Relaxed point defects in Ca2SiO4 (I4/mmm)

Each is one defect in a periodic cell, named by the atoms that it adds and removes. Nearby atoms may have rearranged, and its site needn't be the most stable one. Unless it was free, the lattice is the bulk crystal's, which may come from another functional.

N in place of one O atom (Ca18NO35Si9, charge +1, atomic moments summing to 1.5 μB), loosely relaxed in r2SCAN:
63
Lattice="-5.35 -5.35 -5.819 -5.35 5.35 -5.819 5.35 -5.35 -5.819" pbc="T T T"
O -5.352 -5.307 -15.663
O -3.559 -3.568 -13.437
Ca -1.789 -5.351 -13.343
Ca -5.351 -5.344 -13.337
Ca -5.351 -1.792 -13.337
Ca -1.789 -1.786 -13.343
O -1.778 -7.172 -11.639
O -3.551 -5.359 -11.639
O -5.351 -3.569 -11.639
Si -3.561 -3.569 -11.639
O -1.779 -3.569 -11.639
O -7.151 -1.779 -11.639
O -3.551 -1.779 -11.639
O -5.351 -0.011 -11.639
Ca -1.789 -5.352 -9.934
Ca -5.352 -5.345 -9.941
Ca -5.351 -1.793 -9.94
Ca -1.789 -1.787 -9.934
O -0.001 -7.182 -9.843
O -3.56 -3.57 -9.841
O -0.001 -3.57 -9.836
O -7.132 -0.003 -9.83
O -3.571 -0.003 -9.83
O -1.782 -5.352 -7.628
O 1.78 -5.352 -7.628
O -5.351 -5.307 -7.616
Ca -3.485 -3.569 -7.58
Ca 3.482 -3.569 -7.58
O -5.351 -1.831 -7.615
O -1.781 -1.785 -7.628
O 1.779 -1.785 -7.628
O -5.351 1.781 -7.622
O -1.792 1.783 -7.618
Ca -0.001 -3.569 -7.53
Ca -3.562 -0.001 -7.524
Ca -3.563 3.564 -7.525
Si -1.773 -5.35 -5.819
Si 1.77 -5.35 -5.82
O -3.575 -5.317 -5.82
O 3.572 -5.317 -5.82
N -5.351 -3.57 -5.82
O -1.774 -3.569 -5.82
O 1.772 -3.569 -5.82
O -3.575 -1.822 -5.82
Si -1.773 -1.788 -5.82
O -0.001 -1.777 -5.82
Si 1.771 -1.788 -5.82
Si -5.351 -1.732 -5.82
O -5.351 -0.002 -5.82
O -1.801 -0.009 -5.82
Si -5.351 1.781 -5.82
O -3.574 1.781 -5.82
Si -1.791 1.781 -5.82
O -5.351 3.563 -5.82
Si -5.351 5.293 -5.82
Ca -3.485 -3.57 -4.06
Ca -0.001 -3.57 -4.109
Ca 3.482 -3.57 -4.06
Ca -3.563 -0.001 -4.115
Ca -3.563 3.563 -4.115
O -1.782 -1.787 -4.012
O 1.779 -1.786 -4.011
O -1.793 1.781 -4.022

N in place of one O atom (Ca18NO35Si9, atomic moments summing to 0.7 μB), loosely relaxed in r2SCAN:
63
Lattice="-5.35 -5.35 -5.819 -5.35 5.35 -5.819 5.35 -5.35 -5.819" pbc="T T T"
O -5.353 -5.327 -15.661
O -3.567 -3.577 -13.449
Ca -1.791 -5.357 -13.339
Ca -5.352 -1.799 -13.346
Ca -1.792 -1.797 -13.339
N -0.003 -8.928 -11.64
O -1.811 -7.096 -11.639
Si -0.003 -7.136 -11.64
O -3.592 -5.352 -11.64
O -5.352 -3.582 -11.64
Si -3.578 -3.577 -11.639
O -1.792 -3.576 -11.64
O -7.109 -1.803 -11.64
O -3.597 -1.803 -11.64
O -8.893 -0.06 -11.639
O -1.811 -0.06 -11.64
Si -7.129 -0.02 -11.639
Si -3.576 -0.021 -11.64
Ca -1.79 -5.357 -9.94
Ca -5.352 -1.799 -9.933
Ca -1.793 -1.797 -9.941
O -0.001 -7.18 -9.842
O -3.567 -3.579 -9.829
O -0.002 -3.577 -9.837
O -7.124 -0.013 -9.828
O -3.581 -0.014 -9.828
O -1.773 -5.363 -7.632
O 1.77 -5.363 -7.632
O -5.353 -5.328 -7.619
O -5.352 -1.829 -7.619
O -1.774 -1.79 -7.633
O 1.77 -1.788 -7.632
O -5.352 1.775 -7.624
O -1.788 1.774 -7.631
Ca -3.528 -3.578 -7.525
Ca -0.001 -3.576 -7.528
Ca 3.522 -3.577 -7.527
Ca -3.563 -0.006 -7.52
Ca -0.003 -0.004 -7.529
Ca -3.562 3.554 -7.52
O -0.003 -5.345 -5.821
O -1.799 -3.577 -5.82
O 1.794 -3.577 -5.82
Si -1.78 -1.784 -5.821
O -0.002 -1.805 -5.821
Si 1.776 -1.784 -5.821
O -3.544 -1.747 -5.82
O -5.352 -0.007 -5.821
O -1.763 -0.002 -5.821
Si -5.352 1.774 -5.821
O -3.563 1.775 -5.82
Si -1.777 1.772 -5.821
O -5.352 3.554 -5.82
Si -5.352 5.331 -5.822
Ca -3.529 -3.579 -4.115
Ca -0.002 -3.576 -4.113
Ca 3.523 -3.578 -4.115
Ca -3.563 -0.006 -4.121
Ca -0.003 -0.005 -4.112
Ca -3.562 3.554 -4.121
O -1.775 -1.791 -4.009
O 1.77 -1.789 -4.009
O -1.788 1.772 -4.011
